Relaxed structures from a DFT study of the reaction Si2H6(g) → Si2H5* + H* (dissociative adsorption) at two neighbouring top atoms (bare Si and bare Si) on otherwise H-covered Si(111)

They can include metastable forms and reference structures, such as a clean host or a free molecule. Learned potentials proposed many of the starting structures, and made any amorphous part.

A slab (H22Si74), relaxed in r2SCAN+rVV10 with the first 27 atoms held:
96
Lattice="11.5311 0 0 -5.7655 9.9862 0 0 0 30" pbc="T T F"
H 0 0 6
H 3.844 0 6
H 7.687 0 6
H -1.922 3.329 6
H 1.922 3.329 6
H 5.765 3.329 6
H -3.844 6.657 6
H 0 6.657 6
H 3.844 6.657 6
Si 0 0 7.49
Si 3.844 0 7.49
Si 7.687 0 7.49
Si -1.922 3.329 7.49
Si 1.922 3.329 7.49
Si 5.765 3.329 7.49
Si -3.844 6.657 7.49
Si 0 6.657 7.49
Si 3.844 6.657 7.49
Si 0 2.219 8.275
Si 3.844 2.219 8.275
Si 7.687 2.219 8.275
Si -1.922 5.548 8.275
Si 1.922 5.548 8.275
Si 5.766 5.548 8.275
Si -3.844 8.877 8.275
Si 0 8.877 8.275
Si 3.844 8.877 8.275
Si 0.001 2.219 10.625
Si 3.845 2.22 10.625
Si 7.687 2.218 10.625
Si -1.922 5.549 10.622
Si 1.923 5.549 10.623
Si 5.767 5.55 10.624
Si -3.843 8.873 10.623
Si 0.002 8.875 10.625
Si 3.844 8.874 10.625
Si 1.923 1.105 11.405
Si 5.767 1.108 11.411
Si 9.611 1.107 11.408
Si -0.001 4.44 11.405
Si 3.846 4.441 11.407
Si 7.689 4.438 11.409
Si -1.92 7.766 11.412
Si 1.924 7.766 11.415
Si 5.766 7.768 11.416
Si 1.931 1.108 13.758
Si 5.769 1.109 13.764
Si 9.605 1.104 13.763
Si 7.678 4.443 13.763
Si 0.004 4.452 13.755
Si 3.85 4.453 13.758
Si -1.911 7.759 13.765
Si 1.926 7.755 13.768
Si 5.758 7.752 13.774
Si -1.918 3.33 14.525
Si 1.924 3.332 14.519
Si -5.76 9.985 14.534
Si -1.917 9.979 14.543
Si 5.761 3.328 14.553
Si -3.838 6.661 14.552
Si 0.007 6.658 14.577
Si 3.839 6.656 14.594
Si 1.921 9.976 14.55
Si 5.762 3.338 16.908
Si 9.578 3.355 16.891
Si 1.99 3.48 16.87
Si 0.106 6.602 16.929
Si 7.687 6.641 16.904
Si 5.767 9.929 16.906
Si -1.901 9.981 16.892
Si 1.919 9.97 16.903
Si 3.754 6.593 16.954
Si 0.062 2.244 17.312
Si 3.827 2.22 17.639
Si 7.677 2.201 17.655
Si -1.881 5.577 17.654
Si 5.745 5.561 17.669
Si 0.006 8.837 17.659
Si 3.825 8.838 17.67
Si -3.812 8.865 17.658
Si 1.914 5.535 18.02
H 0.39 2.482 19.036
H 3.795 2.229 19.137
H 7.683 2.216 19.151
H -1.914 5.527 19.152
H 5.784 5.537 19.165
H -3.83 8.878 19.156
H 0.006 8.867 19.157
H 3.841 8.891 19.167
H 9.869 2.814 20.263
Si -0.208 2.63 20.468
H 0.053 1.282 21.033
H 0.333 5.686 21.14
H 2.327 4.267 21.432
Si 0.862 4.383 21.59
H 0.506 4.17 23.023

A slab (H22Si74), relaxed in r2SCAN+rVV10 with the first 27 atoms held:
96
Lattice="11.5311 0 0 -5.7655 9.9862 0 0 0 30" pbc="T T F"
H 0 0 6
H 3.844 0 6
H 7.687 0 6
H -1.922 3.329 6
H 1.922 3.329 6
H 5.765 3.329 6
H -3.844 6.657 6
H 0 6.657 6
H 3.844 6.657 6
Si 0 0 7.49
Si 3.844 0 7.49
Si 7.687 0 7.49
Si -1.922 3.329 7.49
Si 1.922 3.329 7.49
Si 5.765 3.329 7.49
Si -3.844 6.657 7.49
Si 0 6.657 7.49
Si 3.844 6.657 7.49
Si 0 2.219 8.275
Si 3.844 2.219 8.275
Si 7.687 2.219 8.275
Si -1.922 5.548 8.275
Si 1.922 5.548 8.275
Si 5.766 5.548 8.275
Si -3.844 8.877 8.275
Si 0 8.877 8.275
Si 3.844 8.877 8.275
Si 0.002 2.22 10.625
Si 3.844 2.22 10.626
Si 7.687 2.219 10.623
Si -1.92 5.549 10.623
Si 1.924 5.549 10.623
Si 5.761 5.55 10.624
Si -3.843 8.873 10.626
Si 0.002 8.875 10.625
Si 3.843 8.872 10.624
Si 1.923 1.106 11.409
Si 5.767 1.108 11.409
Si 9.611 1.105 11.403
Si 0.003 4.441 11.406
Si 3.842 4.438 11.416
Si 7.685 4.441 11.399
Si -1.919 7.766 11.413
Si 1.923 7.765 11.417
Si 5.765 7.768 11.417
Si 7.672 4.449 13.748
Si 1.929 1.111 13.763
Si 5.769 1.109 13.761
Si 9.604 1.101 13.755
Si 3.842 4.447 13.772
Si 0.011 4.454 13.757
Si -1.908 7.758 13.766
Si 1.926 7.753 13.77
Si 5.754 7.751 13.775
Si -1.924 3.335 14.488
Si 5.765 3.328 14.549
Si -3.838 6.663 14.549
Si -5.761 9.985 14.534
Si -1.917 9.979 14.539
Si 1.922 9.976 14.547
Si 1.918 3.327 14.555
Si 0.008 6.658 14.587
Si 3.837 6.653 14.601
Si 9.572 3.362 16.838
Si 5.775 3.34 16.902
Si 1.988 3.478 16.925
Si 0.114 6.598 16.943
Si 7.688 6.643 16.901
Si 5.764 9.93 16.906
Si -1.898 9.981 16.886
Si 1.923 9.97 16.898
Si 3.751 6.588 16.961
Si 0.045 2.248 17.307
Si 3.85 2.216 17.641
Si 7.695 2.205 17.643
Si -1.881 5.57 17.639
Si 5.748 5.56 17.669
Si 0.008 8.841 17.656
Si 3.825 8.834 17.669
Si -3.81 8.868 17.655
Si 1.92 5.545 18.061
H -0.278 2.559 19.02
H 3.885 2.211 19.137
H 7.746 2.234 19.141
H -1.924 5.483 19.135
H 5.794 5.533 19.165
H -3.826 8.877 19.153
H 0.006 8.899 19.152
H 3.84 8.891 19.165
H 1.788 2.303 20.266
Si 0.32 2.313 20.433
H -0.186 0.958 20.759
H -0.019 5.325 21.338
H -2.047 3.992 21.624
Si -0.571 4.02 21.76
H -0.198 3.723 23.167

A slab (H22Si74), relaxed in r2SCAN+rVV10 with the first 27 atoms held:
96
Lattice="11.5311 0 0 -5.7655 9.9862 0 0 0 30" pbc="T T F"
H 0 0 6
H 3.844 0 6
H 7.687 0 6
H -1.922 3.329 6
H 1.922 3.329 6
H 5.765 3.329 6
H -3.844 6.657 6
H 0 6.657 6
H 3.844 6.657 6
Si 0 0 7.49
Si 3.844 0 7.49
Si 7.687 0 7.49
Si -1.922 3.329 7.49
Si 1.922 3.329 7.49
Si 5.765 3.329 7.49
Si -3.844 6.657 7.49
Si 0 6.657 7.49
Si 3.844 6.657 7.49
Si 0 2.219 8.275
Si 3.844 2.219 8.275
Si 7.687 2.219 8.275
Si -1.922 5.548 8.275
Si 1.922 5.548 8.275
Si 5.766 5.548 8.275
Si -3.844 8.877 8.275
Si 0 8.877 8.275
Si 3.844 8.877 8.275
Si 0.001 2.221 10.625
Si 3.845 2.221 10.624
Si 7.686 2.219 10.623
Si -1.922 5.549 10.624
Si 1.922 5.549 10.625
Si 5.765 5.546 10.624
Si -3.842 8.874 10.623
Si 0.002 8.876 10.625
Si 3.843 8.874 10.625
Si 1.925 1.109 11.404
Si 5.766 1.109 11.41
Si 9.609 1.109 11.405
Si 0 4.44 11.41
Si 3.842 4.439 11.414
Si 7.689 4.437 11.411
Si -1.92 7.767 11.413
Si 1.923 7.766 11.415
Si 5.767 7.765 11.407
Si 1.931 1.115 13.756
Si 5.768 1.111 13.763
Si 9.602 1.106 13.758
Si 3.843 4.449 13.769
Si 7.679 4.441 13.766
Si 0.005 4.453 13.764
Si 5.758 7.743 13.759
Si -1.909 7.76 13.766
Si 1.924 7.755 13.768
Si -1.916 3.33 14.532
Si -3.837 6.662 14.549
Si -5.76 9.977 14.5
Si -1.918 9.981 14.539
Si 1.92 9.977 14.548
Si 1.917 3.331 14.551
Si 5.76 3.329 14.555
Si 0.007 6.66 14.586
Si 3.839 6.657 14.591
Si 3.864 0.002 16.887
Si 5.761 3.343 16.91
Si 9.576 3.358 16.903
Si 1.984 3.497 16.917
Si 0.114 6.604 16.94
Si 3.753 6.599 16.949
Si 7.688 6.643 16.902
Si 5.765 9.927 16.856
Si 1.918 9.973 16.899
Si 0.059 2.236 17.304
Si 3.829 2.223 17.646
Si -3.82 8.874 17.639
Si 7.673 2.203 17.657
Si -1.88 5.585 17.658
Si 5.744 5.568 17.668
Si 0.003 8.843 17.658
Si 3.833 8.847 17.653
Si 1.927 5.565 18.058
H 0.232 2.025 19.048
H 3.82 2.217 19.146
H -3.86 8.902 19.137
H 7.679 2.214 19.153
H -1.924 5.538 19.156
H 5.782 5.547 19.164
H 0 8.891 19.154
H 3.875 8.917 19.15
Si -0.186 2.471 20.478
H 9.866 2.457 20.452
H 0.354 3.84 20.619
H 2.261 0.801 21.539
H 5.958 9.501 21.49
Si 0.805 0.825 21.808
H 0.557 1.166 23.232
